Relaxed crystal structures

Na2TiTeO6 (R3), relaxed in r2SCAN+rVV10:
{"group": "R3", "cell": {"a": 5.211, "c": 15.538}, "sites": [["Na", "3a", 0, 0, 0.982], ["Na", "3a", 0, 0, 0.2633], ["Ti", "3a", 0, 0, 0.4648], ["Te", "3a", 0, 0, 0.7791], ["O", "9b", 0.0054, 0.6122, 0.0489], ["O", "9b", 0.0592, 0.3499, 0.5228]]}

Li2SiTeO6 (R3), relaxed in r2SCAN+rVV10:
{"group": "R3", "cell": {"a": 4.881, "c": 14.086}, "sites": [["Li", "3a", 0, 0, 0], ["Li", "3a", 0, 0, 0.2684], ["Si", "3a", 0, 0, 0.4703], ["Te", "3a", 0, 0, 0.7917], ["O", "9b", 0.0285, 0.6473, 0.0575], ["O", "9b", 0.0355, 0.3231, 0.5376]]}

Li2SiTeO6 (P-31c), relaxed in r2SCAN+rVV10:
{"group": "P-31c", "cell": {"a": 4.884, "c": 9.743}, "sites": [["Li", "4f", "1/3", "2/3", 0.5666], ["Si", "2a", 0, 0, 0.25], ["Te", "2c", "1/3", "2/3", 0.25], ["O", "12i", 0.2877, 0.3163, 0.3564]]}

Li2SiTeO6 (P-31c), relaxed in r2SCAN+rVV10:
{"group": "P-31c", "cell": {"a": 4.881, "c": 9.358}, "sites": [["Li", "4f", "1/3", "2/3", 0.5461], ["Te", "2a", 0, 0, 0.25], ["Si", "2c", "1/3", "2/3", 0.25], ["O", "12i", 0.3072, 0.3552, 0.3603]]}

Li2SiTeO6 (C2), relaxed in r2SCAN+rVV10:
{"group": "C2", "cell": {"a": 4.942, "b": 8.453, "c": 5.233, "beta": 113.7}, "sites": [["Li", "4c", 0.1656, 0, 0.3648], ["Si", "2a", 0, 0.3327, 0], ["Te", "2a", 0, 0.6716, 0], ["O", "4c", 0.7171, 0.9936, 0.2217], ["O", "4c", 0.2894, 0.8247, 0.2086], ["O", "4c", 0.2603, 0.19, 0.2113]]}

Li2SiTeO6 (C2221), relaxed in r2SCAN+rVV10:
{"group": "C222_1", "cell": {"a": 4.931, "b": 8.436, "c": 9.567}, "sites": [["Li", "8c", -0.0027, 0.7274, 0.4384], ["Te", "4b", 0, 0.0629, 0.25], ["Si", "4b", 0, 0.4011, 0.25], ["O", "8c", 0.6207, 0.7422, 0.3612], ["O", "8c", 0.1995, 0.9089, 0.356], ["O", "8c", 0.1704, 0.545, 0.3546]]}

Rb2GeTeO6 (P-31c), relaxed in r2SCAN+rVV10:
{"group": "P-31c", "cell": {"a": 5.216, "c": 12.862}, "sites": [["Rb", "4f", "1/3", "2/3", 0.5387], ["Te", "2a", 0, 0, 0.25], ["Ge", "2c", "1/3", "2/3", 0.25], ["O", "12i", 0.2669, 0.3371, 0.3356]]}

Li2SiTeO6 (C2), relaxed in r2SCAN+rVV10:
{"group": "C2", "cell": {"a": 4.897, "b": 8.537, "c": 10.014, "beta": 107.05}, "sites": [["Li", "4c", 0.1014, 0.995, 0.1813], ["Li", "4c", 0.1089, 0.7197, 0.6817], ["Si", "2a", 0, 0.3366, 0], ["Si", "2b", 0, 0.0451, 0.5], ["Te", "2a", 0, 0.6668, 0], ["Te", "2b", 0, 0.3758, 0.5], ["O", "4c", 0.6962, 0.9919, 0.105], ["O", "4c", 0.2639, 0.8196, 0.1049], ["O", "4c", 0.238, 0.1921, 0.1114], ["O", "4c", 0.6975, 0.7, 0.6047], ["O", "4c", 0.2652, 0.5284, 0.6122], ["O", "4c", 0.2341, 0.9027, 0.6044]]}

Tl2SiTeO6 (R3), relaxed in r2SCAN+rVV10:
{"group": "R3", "cell": {"a": 4.962, "c": 22.277}, "sites": [["Tl", "3a", 0, 0, 0.008], ["Tl", "3a", 0, 0, 0.2471], ["Si", "3a", 0, 0, 0.4608], ["Te", "3a", 0, 0, 0.7941], ["O", "9b", 0.019, 0.6276, 0.0809], ["O", "9b", 0.0389, 0.3141, 0.5073]]}

Li2MnTeO6 (P-31c), relaxed in r2SCAN+rVV10:
{"group": "P-31c", "cell": {"a": 4.992, "c": 9.383}, "sites": [["Li", "4f", "1/3", "2/3", 0.5479], ["Te", "2a", 0, 0, 0.25], ["Mn", "2c", "1/3", "2/3", 0.25], ["O", "12i", 0.3035, 0.3407, 0.3634]]}
